Relaxed crystal structures

CuAsTe (P-3m1), relaxed in r2SCAN:
{"group": "P-3m1", "cell": {"a": 4.151, "c": 10.024}, "sites": [["Te", "2c", 0, 0, 0.142], ["Cu", "2d", "1/3", "2/3", 0.2141], ["As", "2d", "1/3", "2/3", 0.4471]]}

Cu2As2TeSe (Pmn21), relaxed in r2SCAN:
{"group": "Pmn2_1", "cell": {"a": 4.092, "b": 12.02, "c": 5.613}, "sites": [["Cu", "2a", 0, 0.9078, 0.118], ["Te", "2a", 0, 0.0873, 0.3588], ["As", "2a", 0, 0.279, 0.1342], ["Cu", "2a", 0, 0.4228, 0.4227], ["Se", "2a", 0, 0.5806, 0.1526], ["As", "2a", 0, 0.7547, 0.3716]]}

Cu2SbAsTe2 (Pmn21), relaxed in r2SCAN:
{"group": "Pmn2_1", "cell": {"a": 4.271, "b": 12.607, "c": 5.913}, "sites": [["Cu", "2a", 0, 0.9155, 0.113], ["Te", "2a", 0, 0.0776, 0.3767], ["Sb", "2a", 0, 0.2691, 0.1342], ["Cu", "2a", 0, 0.4235, 0.4111], ["Te", "2a", 0, 0.5833, 0.1441], ["As", "2a", 0, 0.7688, 0.3584]]}

CuAsTe (Pbcn), relaxed in r2SCAN:
{"group": "Pbcn", "cell": {"a": 12.402, "b": 7.059, "c": 6.774}, "sites": [["As", "8d", 0.9809, 0.1619, 0.0625], ["Cu", "8d", 0.3359, 0.1652, 0.0693], ["Te", "8d", 0.338, 0.1778, 0.4462]]}

CuAsTe (P21/m), relaxed in r2SCAN:
{"group": "P2_1/m", "cell": {"a": 6.523, "b": 4.322, "c": 5.656, "beta": 95.79}, "sites": [["As", "2e", 0.0276, 0.25, 0.1216], ["Cu", "2e", 0.2499, 0.25, 0.4705], ["Te", "2e", 0.6777, 0.25, 0.31]]}
